Relaxed structures: Cmc21 WP2(010) on Fm-3m Cu(100)

4 cells of WP2(010) on 10 of Cu(100), with [001] along [011]; the film is strained by +1.5% and −0.5% in the plane and −0.1% along its normal. The learned potential PET-MAD placed the film on the substrate, for up to three pairs of terminations. DFT then relaxed up to 6 Å on each side of the interface, with the rest of the substrate held and the rest of the film rigid, and the same atoms of each slab alone.

The interface (70 Cu, 48 P and 24 W atoms), relaxed in r2SCAN+rVV10:
142
Lattice="5.0479 0 0 0 12.6197 0 0 0 40.96" pbc="T T F"
Cu 0 2.523 6.573
Cu 2.524 2.523 6.573
Cu 0 5.047 6.573
Cu 2.524 5.047 6.573
Cu 0 7.571 6.573
Cu 2.524 7.571 6.573
Cu 0 10.095 6.573
Cu 2.524 10.095 6.573
Cu 0 12.618 6.573
Cu 2.524 12.618 6.573
Cu 1.261 1.261 8.291
Cu 3.785 1.261 8.291
Cu 1.261 3.784 8.291
Cu 3.785 3.784 8.291
Cu 1.261 6.308 8.291
Cu 3.785 6.308 8.291
Cu 1.261 8.832 8.291
Cu 3.785 8.832 8.291
Cu 1.261 11.356 8.291
Cu 3.785 11.356 8.291
Cu 0.001 0.001 10.069
Cu 2.525 0.001 10.069
Cu 0.001 2.525 10.069
Cu 2.525 2.525 10.069
Cu 0.001 5.049 10.069
Cu 2.525 5.049 10.069
Cu 0.001 7.573 10.069
Cu 2.525 7.573 10.069
Cu 0.001 10.097 10.069
Cu 2.525 10.097 10.069
Cu 1.262 1.262 11.823
Cu 3.786 1.262 11.823
Cu 1.262 3.786 11.823
Cu 3.786 3.786 11.823
Cu 1.262 6.31 11.823
Cu 3.786 6.31 11.823
Cu 1.262 8.834 11.823
Cu 3.786 8.834 11.823
Cu 1.262 11.358 11.823
Cu 3.786 11.358 11.823
Cu 2.517 0 13.6
Cu 5.028 0 13.568
Cu 2.522 2.532 13.604
Cu 5.037 2.541 13.576
Cu 0.008 5.061 13.59
Cu 2.53 5.056 13.61
Cu 0.008 7.56 13.59
Cu 2.531 7.565 13.61
Cu 2.522 10.088 13.604
Cu 5.038 10.079 13.576
Cu 1.206 1.267 15.32
Cu 1.207 11.352 15.32
Cu 3.791 1.275 15.353
Cu 1.239 3.802 15.353
Cu 3.812 3.816 15.38
Cu 1.27 6.311 15.396
Cu 3.828 6.311 15.407
Cu 1.241 8.818 15.355
Cu 3.813 8.804 15.382
Cu 3.792 11.345 15.353
Cu 2.5 0 16.992
Cu 2.516 2.525 17.023
Cu 2.518 10.094 17.026
Cu 4.946 0.002 17.214
Cu 4.964 2.489 17.224
Cu 2.572 5.036 17.162
Cu 2.574 7.583 17.168
Cu 4.967 10.135 17.224
Cu 5.033 5.015 17.274
Cu 5.035 7.606 17.277
P 1.393 6.3 18.782
P 1.418 3.128 18.876
P 1.417 9.47 18.872
P 1.429 12.61 18.923
W 5.047 1.565 20.096
W 5.035 4.72 20.066
W 5.034 7.878 20.066
W 5.047 11.033 20.095
P 3.137 3.14 20.225
P 3.109 6.298 20.19
P 3.136 9.457 20.224
P 3.15 12.609 20.247
P 0.597 3.15 21.846
P 0.588 6.3 21.827
P 0.597 9.45 21.846
P 0.603 12.609 21.862
W 2.52 7.875 22.05
W 2.523 1.571 22.071
W 2.52 4.726 22.051
W 2.523 11.03 22.07
P 4.032 3.148 23.275
P 4.032 6.298 23.265
P 4.032 9.448 23.274
P 4.032 12.608 23.282
P 1.525 1.584 24.38
P 1.525 4.739 24.38
P 1.525 7.894 24.38
P 1.525 11.049 24.38
W 0.011 3.131 25.559
W 0.011 6.286 25.559
W 0.011 9.441 25.559
W 0.011 12.596 25.559
P 3.138 1.542 25.826
P 3.138 4.697 25.826
P 3.138 7.852 25.826
P 3.138 11.007 25.826
P 0.611 1.545 27.38
P 0.611 4.7 27.38
P 0.611 7.855 27.38
P 0.611 11.01 27.38
W 2.532 3.133 27.644
W 2.532 6.288 27.644
W 2.532 9.443 27.644
W 2.532 12.598 27.644
P 4.045 1.592 28.826
P 4.045 4.747 28.826
P 4.045 7.902 28.826
P 4.045 11.057 28.826
P 1.495 3.148 29.941
P 1.495 6.303 29.941
P 1.495 9.458 29.941
P 1.495 12.613 29.941
W 0.002 1.575 31.155
W 0.002 4.73 31.155
W 0.002 7.885 31.155
W 0.002 11.04 31.155
P 3.14 3.15 31.323
P 3.14 6.305 31.323
P 3.14 9.46 31.323
P 3.14 12.615 31.323
W 2.541 1.574 33.053
P 0.587 3.149 33.09
W 2.541 4.729 33.053
P 0.587 6.304 33.09
W 2.541 7.884 33.053
P 0.587 9.459 33.09
W 2.541 11.039 33.053
P 0.587 12.614 33.09
P 3.864 3.15 34.439
P 3.864 6.305 34.439
P 3.864 9.46 34.439
P 3.864 12.615 34.439

The strained slab of Cmc21 WP2(010) alone (48 P and 24 W atoms), relaxed in r2SCAN+rVV10:
72
Lattice="5.0479 0 0 0 12.6197 0 0 0 28.8" pbc="T T F"
P 1.359 3.144 6.573
P 1.359 6.299 6.573
P 1.359 9.454 6.573
P 1.359 12.609 6.573
W 5.046 1.566 7.898
W 5.046 4.721 7.898
W 5.046 7.876 7.898
W 5.046 11.031 7.898
P 3.077 3.143 8.002
P 3.077 6.298 8.002
P 3.077 9.453 8.002
P 3.076 12.608 8.002
P 0.559 3.144 9.656
P 0.559 6.299 9.656
P 0.559 9.454 9.656
P 0.558 12.609 9.656
W 2.486 1.567 9.854
W 2.486 4.722 9.854
W 2.486 7.877 9.854
W 2.486 11.032 9.854
P 3.994 3.143 11.076
P 3.994 6.297 11.076
P 3.994 9.452 11.076
P 3.994 12.607 11.076
P 1.496 1.583 12.179
P 1.496 4.738 12.179
P 1.496 7.893 12.179
P 1.496 11.048 12.179
W 5.03 3.13 13.358
W 5.03 6.284 13.358
W 5.03 9.439 13.358
W 5.03 12.594 13.358
P 3.108 1.541 13.625
P 3.108 4.696 13.625
P 3.108 7.851 13.625
P 3.108 11.006 13.625
P 0.582 1.544 15.179
P 0.582 4.699 15.179
P 0.582 7.853 15.179
P 0.582 11.008 15.179
W 2.503 3.131 15.443
W 2.503 6.286 15.443
W 2.503 9.441 15.443
W 2.503 12.596 15.443
P 4.016 1.591 16.625
P 4.016 4.746 16.625
P 4.016 7.901 16.625
P 4.016 11.056 16.625
P 1.466 3.147 17.74
P 1.466 6.301 17.74
P 1.466 9.456 17.74
P 1.466 12.611 17.74
W 5.021 1.574 18.954
W 5.021 4.729 18.954
W 5.021 7.884 18.954
W 5.021 11.039 18.954
P 3.111 3.149 19.122
P 3.111 6.304 19.122
P 3.111 9.459 19.122
P 3.111 12.614 19.122
W 2.511 1.573 20.852
P 0.558 3.147 20.889
W 2.511 4.728 20.852
P 0.558 6.303 20.889
W 2.511 7.883 20.852
P 0.558 9.457 20.889
W 2.511 11.037 20.852
P 0.558 12.612 20.889
P 3.834 3.149 22.238
P 3.834 6.304 22.238
P 3.834 9.459 22.238
P 3.834 12.614 22.238
